Relaxed structures from a DFT study of Si on Al's site next to a vacancy of N in AlN (P63mc)

They can include metastable forms, forms that only their symmetry keeps from distorting, and reference structures, such as a clean host or a free molecule. Many lattices were held, and may come from another functional. Learned potentials proposed many of the starting structures, and made any amorphous part.

A supercell with the defect (79 Al, 79 N and 1 Si atoms), relaxed in r2SCAN:
159
Lattice="-12.4285 0 0 6.2142 -5.3817 9.9579 -1.5536 13.4542 0" pbc="T T T"
Al -12.409 1.749 0.007
Al -9.338 1.745 0.019
Al -3.098 1.787 0.002
Al -10.877 4.472 0.009
Al -7.779 4.468 -0.001
Al -1.543 4.468 0
Al -12.423 7.181 0.002
Al -9.332 7.185 0.004
Al -7.773 9.873 0
Al -4.648 9.876 0.006
Al -1.517 9.903 0.015
Al -6.207 12.555 0.002
Al -3.062 12.562 0.005
N -7.829 -0.899 1.89
N -4.666 -0.902 1.901
N -1.506 -0.901 1.904
N -9.374 1.733 1.921
N 0.028 1.747 1.907
N -6.229 1.782 1.9
N -3.098 1.781 1.904
N -10.879 4.479 1.907
N -7.787 4.467 1.898
N -4.658 4.482 1.896
N -1.541 4.472 1.9
N -9.337 7.196 1.9
N -6.217 7.177 1.899
N -3.091 7.195 1.897
N 0.003 7.195 1.901
N -10.906 9.926 1.888
N -7.78 9.875 1.895
N -4.654 9.875 1.901
N -1.524 9.943 1.915
Al -7.789 0.886 2.501
Al -4.665 0.894 2.489
Al -1.541 0.887 2.509
Al -9.341 3.557 2.495
Al -6.221 3.582 2.478
Al -3.102 3.581 2.483
Al 0.01 3.563 2.496
Al -10.88 6.28 2.491
Al -7.782 6.277 2.471
Al -4.652 6.285 2.471
Al -1.543 6.277 2.481
Al -9.345 9.003 2.484
Al -6.218 8.981 2.476
Al -3.087 9.002 2.485
Al 0 8.994 2.5
Al -11.018 11.745 2.485
Al -7.8 11.666 2.487
Al -4.646 11.667 2.492
Al -10.906 0.794 2.617
Al -1.483 11.739 2.612
N -9.313 -1.799 4.417
N -6.223 -1.787 4.385
N -3.116 -1.785 4.39
N -7.775 0.898 4.401
N -4.663 0.898 4.39
N -1.553 0.895 4.41
N -9.32 3.59 4.393
N -6.218 3.583 4.376
N -3.102 3.583 4.381
N -0.004 3.588 4.397
N -7.774 6.279 4.368
N -4.653 6.275 4.369
N -1.546 6.277 4.38
N 1.552 6.276 4.39
N -9.33 8.974 4.381
N -6.217 8.981 4.372
N -3.106 8.971 4.38
N -0.004 8.972 4.4
N -0.053 -1.818 4.5
N 1.55 0.956 4.504
Al 1.541 -0.889 4.944
Al -4.66 4.475 4.948
Al -6.215 7.179 4.923
Al -3.098 7.178 4.95
Al -7.775 -0.899 4.991
Al -4.67 -0.897 4.978
Al -1.579 -0.895 5.027
Al -9.312 1.812 5.022
Al -6.217 1.792 4.978
Al -3.111 1.794 4.984
Al -0.015 1.811 5.028
Al -7.767 4.487 4.963
Al -1.554 4.487 4.976
Al 1.554 4.482 4.984
Al -9.324 7.18 4.964
Al 0.003 7.175 4.981
Al -7.775 9.872 4.964
Al -4.658 9.871 4.966
Al -1.563 9.851 5.015
Al 1.552 9.872 4.989
N -4.66 4.47 6.842
N -6.207 7.173 6.808
N -3.092 7.181 6.844
N -6.212 -3.594 6.867
N -3.106 -3.593 6.868
N 0.001 -3.603 6.908
N 3.109 -3.595 6.89
N -7.762 -0.899 6.894
N -4.664 -0.904 6.883
N -1.573 -0.894 6.92
N 1.553 -0.896 6.885
N -6.212 1.792 6.88
N -3.112 1.794 6.886
N -0.015 1.802 6.92
N 3.124 1.806 6.916
N -7.76 4.489 6.865
N -1.554 4.487 6.879
N 1.559 4.484 6.887
N -9.313 7.176 6.867
N 0.008 7.17 6.884
Al -7.745 6.288 7.413
Al -4.652 6.274 7.359
Al -6.212 8.948 7.413
Al -6.213 -1.806 7.472
Al -3.118 -1.809 7.483
Al 0.002 -1.794 7.465
Al 3.102 -1.794 7.466
Al -7.759 0.893 7.482
Al -4.662 0.892 7.471
Al -1.565 0.899 7.493
Al 1.556 0.897 7.466
Al -6.211 3.588 7.456
Al -3.111 3.591 7.462
Al 0 3.597 7.482
Al 3.121 3.601 7.482
Al -1.553 6.282 7.463
Al 1.566 6.281 7.469
Al -3.11 8.963 7.468
Al 0.005 8.964 7.48
Al 3.111 8.967 7.465
N -4.676 6.29 9.237
N -4.653 -4.594 9.325
N -7.671 6.326 9.323
N -1.562 -4.492 9.367
N 1.558 -4.489 9.378
N 4.673 -4.492 9.367
N -6.201 -1.832 9.376
N -3.124 -1.836 9.386
N -0.002 -1.797 9.373
N 3.112 -1.8 9.372
N -4.662 0.887 9.373
N -1.565 0.895 9.39
N 1.562 0.906 9.375
N 4.673 0.889 9.381
N -6.21 3.594 9.359
N -3.119 3.603 9.367
N 0.004 3.6 9.381
N 3.137 3.62 9.385
N -1.562 6.286 9.368
N 1.586 6.288 9.374
Al -4.674 4.507 9.946
Si -6.126 7.124 9.941
Al -3.127 7.176 9.948
Al -0.004 -3.594 9.955
Al 1.556 -0.897 9.952
Al 0.001 1.796 9.957
Al 3.121 1.806 9.955
